Relaxed surfaces of RbBa2VO5 (I4/mcm)

Miller indices refer to the conventional cell with roughly a = 7.5 Å, c = 11.8 Å. A slab's termination, or an adsorbate's site, needn't be the most stable one. Unless it was free, the lattice is the bulk crystal's, which may come from another functional.

A (112) slab (12 Ba, 30 O, 6 Rb and 6 V atoms), relaxed in r2SCAN:
54
Lattice="7.8569 0 0 0 10.5303 0 0 0 27.6241" pbc="T T F"
Rb 1.717 0.083 8.173
O 0.698 2.757 8.339
Ba 6.189 4.581 8.334
O 7.313 6.592 9.209
O 2.06 7.929 9.288
Ba 4.843 8.375 9.406
O 7.45 9.285 9.392
O 4.401 4.969 9.757
V 0.427 7.876 9.818
O 4.011 0.021 9.907
V 0.433 2.665 9.998
O 6.586 2.79 10.252
Ba 3.923 2.476 10.498
O 1.132 1.261 10.686
O 1.242 3.932 10.835
O 0.554 7.773 11.54
Ba 2.689 5.902 11.569
Rb 6.523 0.078 11.835
Rb 6.531 5.274 11.935
O 4.911 7.883 12.027
Ba 2.421 9.877 11.992
O 3.972 1.297 13.135
O 3.945 3.983 13.124
Ba 1.228 2.821 13.397
O 6.396 2.655 13.608
V 4.745 7.881 13.747
O 0.8 0 13.812
O 0.8 5.265 13.812
V 4.713 2.649 13.877
O 3.062 7.875 14.016
Ba 0.372 7.709 14.227
O 5.512 6.547 14.5
O 5.486 9.233 14.489
Ba 7.036 0.654 15.632
O 4.546 2.647 15.597
Rb 2.927 5.256 15.689
Rb 2.934 10.452 15.789
O 1.046 2.757 16.084
Ba 6.768 4.628 16.055
O 0.359 6.598 16.789
O 0.468 9.269 16.938
Ba 5.534 8.055 17.126
O 2.872 7.741 17.373
V 1.167 7.865 17.626
O 5.447 10.51 17.717
V 1.173 2.655 17.807
O 5.057 5.561 17.867
O 2.008 1.245 18.232
Ba 4.615 2.155 18.218
O 7.397 2.601 18.336
O 2.144 3.938 18.415
Ba 3.268 5.95 19.29
O 0.903 7.773 19.285
Rb 7.74 10.447 19.451

A (112) slab (12 Ba, 30 O, 6 Rb and 6 V atoms), relaxed in r2SCAN with the first 18 atoms held:
54
Lattice="7.8569 0 0 0 10.5303 0 0 0 26.6267" pbc="T T F"
O 3.816 2.633 11.858
Rb 2.164 0 12.104
Ba 6.093 0.645 12.104
Ba 6.093 4.62 12.104
Rb 2.164 5.265 12.104
O 0.513 2.633 12.349
O 7.47 6.554 13.347
O 7.47 9.241 13.347
Ba 4.761 7.898 13.579
O 2.088 7.898 13.771
O 4.329 0 14.058
V 0.4 2.633 14.058
O 4.329 5.265 14.058
V 0.4 7.898 14.058
O 6.569 2.633 14.344
Ba 3.896 2.633 14.537
O 1.188 1.289 14.769
O 1.188 3.976 14.769
O 0.15 7.898 8.148
Rb 5.589 5.392 8.303
Ba 1.607 6.008 8.35
Ba 1.607 9.787 8.35
Rb 5.589 10.403 8.303
O 3.979 7.898 8.38
O 3.123 1.263 9.49
O 3.123 4.002 9.49
Ba 0.55 2.633 9.841
O 5.614 2.633 9.76
O 7.829 0.073 9.934
O 7.829 5.193 9.934
V 3.929 2.633 10.135
V 3.94 7.898 10.089
O 2.264 7.898 10.462
Ba 7.393 7.898 10.645
O 4.779 6.544 10.715
O 4.779 9.251 10.715
O 0.267 7.898 15.751
Rb 6.497 5.291 16.112
Ba 2.604 5.969 16.135
O 4.764 7.898 16.109
Ba 2.604 9.826 16.135
Rb 6.497 10.504 16.112
O 3.935 1.33 17.195
O 3.935 3.935 17.195
O 6.295 2.633 17.64
Ba 1.017 2.633 17.706
O 0.957 0.101 17.782
O 0.957 5.165 17.782
V 4.668 2.633 17.912
V 4.75 7.898 17.876
O 3.017 7.898 18.155
O 5.633 6.566 18.395
O 5.633 9.23 18.395
Ba 0.27 7.898 18.523

A (100) slab (12 Ba, 30 O, 6 Rb and 6 V atoms), relaxed in r2SCAN:
54
Lattice="7.446 0 0 0 11.6635 0 0 0 26.1562" pbc="T T F"
Ba 1.586 0 8.193
Ba 5.86 5.832 8.193
O 6.218 2.241 8.315
O 1.228 3.591 8.315
O 1.228 8.072 8.315
O 6.218 9.423 8.315
V 0 2.916 9.253
V 0 8.748 9.253
O 3.404 0 9.488
Rb 3.723 2.916 9.47
O 4.042 5.832 9.488
Rb 3.723 8.748 9.47
O 0.656 1.604 10.193
O 6.79 4.228 10.193
O 6.79 7.435 10.193
O 0.656 10.06 10.193
Ba 5.826 0 10.426
Ba 1.62 5.832 10.426
Ba 2.103 0 11.881
Ba 5.343 5.832 11.881
O 4.685 1.881 12.107
O 2.761 3.95 12.107
O 2.761 7.713 12.107
O 4.685 9.782 12.107
O 0 0 13.078
Rb 0 2.916 13.078
V 3.723 2.916 13.078
O 0 5.832 13.078
Rb 0 8.748 13.078
V 3.723 8.748 13.078
O 2.761 1.881 14.049
O 4.685 3.95 14.049
O 4.685 7.713 14.049
O 2.761 9.782 14.049
Ba 5.343 0 14.276
Ba 2.103 5.832 14.276
Ba 1.62 0 15.731
Ba 5.826 5.832 15.731
O 6.79 1.604 15.964
O 0.656 4.228 15.964
O 0.656 7.435 15.964
O 6.79 10.06 15.964
O 4.042 0 16.668
Rb 3.723 2.916 16.686
O 3.404 5.832 16.668
Rb 3.723 8.748 16.686
V 0 2.916 16.903
V 0 8.748 16.903
O 1.228 2.241 17.841
O 6.218 3.591 17.841
O 6.218 8.072 17.841
O 1.228 9.423 17.841
Ba 5.86 0 17.963
Ba 1.586 5.832 17.963

A (101) slab (16 Ba, 40 O, 8 Rb and 8 V atoms), relaxed in r2SCAN with the first 30 atoms held:
72
Lattice="7.8569 0 0 -0.8003 13.114 0 0 0 28.4522" pbc="T T F"
Ba 6.093 2.545 12.272
Ba 1.764 9.102 12.272
O 4.716 4.839 12.427
O 0.387 11.396 12.427
Rb 2.164 3.063 12.657
V 3.928 6.342 12.657
Rb 5.693 9.62 12.657
V -0.4 12.899 12.657
O 2.24 6.171 12.887
O 5.769 12.728 12.887
Ba 7.424 6.056 13.042
Ba 3.096 12.613 13.042
O 1.188 0.44 14.029
O 4.716 6.997 14.029
O 4.329 1.899 14.226
O 0 8.456 14.226
O 7.47 3.357 14.423
O 3.141 9.914 14.423
Ba 4.761 4.298 15.41
Ba 0.433 10.855 15.41
O 2.088 4.183 15.565
O 5.616 10.74 15.565
Rb 6.493 0.734 15.795
V 0.4 4.012 15.795
Rb 2.164 7.291 15.795
V 3.928 10.569 15.795
O 7.47 5.515 16.025
O 3.141 12.072 16.025
Ba 2.564 1.252 16.18
Ba 6.093 7.809 16.18
O 7.73 0.019 8.387
O 3.298 1.048 8.468
O 6.54 7.547 8.494
Ba 0.546 2.111 8.782
O 1.311 8.638 9.078
Ba 4.078 9.009 9.231
Rb 1.179 11.731 9.246
O 5.663 2.395 9.359
V -0.364 8.484 9.519
V 3.985 2.074 9.594
Rb 5.577 5.217 9.604
O 3.053 3.538 9.678
O 6.637 9.949 9.776
Ba 5.306 12.512 9.901
Ba 1.624 5.698 10.042
O 3.526 10.633 10.867
O -0.241 7.637 11.031
O 3.997 1.242 11.119
O -0.007 4.414 11.055
O 4.05 7.301 11.23
O 0.533 0.84 11.327
O 3.795 9.514 17.125
O 0.279 3.053 17.222
O 0.331 9.112 17.333
O 4.569 2.718 17.421
O 4.336 5.94 17.397
O 0.002 12.835 17.586
Ba 2.704 4.656 18.411
Ba 6.079 10.956 18.551
O 5.549 0.405 18.676
Rb 6.608 5.137 18.848
O 1.275 6.816 18.774
V 4.693 1.87 18.933
V 0.344 8.28 18.858
O 6.522 7.959 19.093
Ba 0.251 1.345 19.221
Rb 2.349 11.737 19.206
O 3.017 1.716 19.375
Ba 3.783 8.243 19.67
O 5.646 2.807 19.959
O 1.03 9.306 19.984
O 4.455 10.335 20.065

A (111) slab (20 Ba, 50 O, 10 Rb and 10 V atoms), relaxed in r2SCAN with the first 40 atoms held:
90
Lattice="10.5303 0 0 -5.2651 12.7968 0 0 0 29.4734" pbc="T T F"
O 0 5.315 12.337
O 5.265 5.315 12.337
Ba 0.645 11.714 12.337
Ba 4.62 11.714 12.337
O 2.633 3.094 12.749
O 2.633 9.47 12.799
Ba 7.898 5.05 12.926
O 1.289 0.607 13.1
O 3.976 0.607 13.1
V 2.633 1.574 13.537
V 7.898 1.574 13.537
Rb 0 7.973 13.537
Rb 5.265 7.973 13.537
O 6.554 2.542 13.974
O 9.241 2.542 13.974
Ba -2.633 10.896 14.148
O 7.898 0.055 14.325
O 2.633 6.476 14.275
Ba 0.645 4.232 14.737
Ba 4.62 4.232 14.737
O 0 10.631 14.737
O 5.265 10.631 14.737
O -2.633 8.41 15.148
O 2.633 1.989 15.198
Ba 2.633 10.365 15.325
O -1.289 5.923 15.5
O 6.554 5.923 15.5
Rb 0 0.491 15.936
Rb 5.265 0.491 15.936
V -2.633 6.89 15.936
V 2.633 6.89 15.936
O 1.289 7.857 16.373
O 3.976 7.857 16.373
Ba 7.898 3.415 16.548
O 2.633 5.37 16.725
O -2.633 11.791 16.675
O 0 3.149 17.136
O 5.265 3.149 17.136
Ba -0.645 9.547 17.136
Ba 5.911 9.547 17.136
O 6.608 5.007 8.109
O -1.077 4.744 8.275
O 7.764 2.464 8.709
V 7.93 4.159 8.743
Rb 0.035 10.171 8.95
Ba 8.405 0.101 9.157
O -2.447 8.784 9.529
O 0.029 0.097 10.13
Ba -0.655 6.446 10.148
Ba 5.992 6.558 10.057
O -0.326 12.547 10.139
O 2.628 10.503 10.277
O 7.874 4.699 10.424
Ba -2.728 12.453 10.496
Rb 5.568 2.456 10.842
O 1.283 8.063 10.775
O 3.982 7.986 10.866
Rb -0.195 2.674 11.122
V 2.651 9.02 11.142
V -2.577 9.085 11.192
O -3.885 10.105 11.634
O -1.202 9.922 11.728
Ba 2.711 5.673 11.846
O 7.92 1.181 11.867
O -2.676 7.51 11.903
O 7.941 0.955 17.57
Ba 2.554 2.791 17.628
O -2.655 7.284 17.606
O 1.202 11.339 17.745
O 3.885 11.156 17.839
V -2.651 12.241 18.331
V 2.577 12.176 18.282
Rb 5.46 5.79 18.351
O 1.283 0.479 18.607
Rb -0.303 6.008 18.632
O 3.982 0.401 18.698
O 7.922 3.765 19.05
Ba 2.728 8.808 18.978
O -2.628 10.758 19.197
Ba 5.92 2.019 19.325
O 5.236 8.367 19.343
O 0.326 8.714 19.334
Ba -0.726 1.906 19.416
O 2.447 12.478 19.944
Ba -3.14 8.363 20.316
Rb -0.035 11.09 20.523
V 7.866 4.305 20.731
O 8.031 6 20.765
O 6.342 3.72 21.199
O -1.343 3.457 21.364
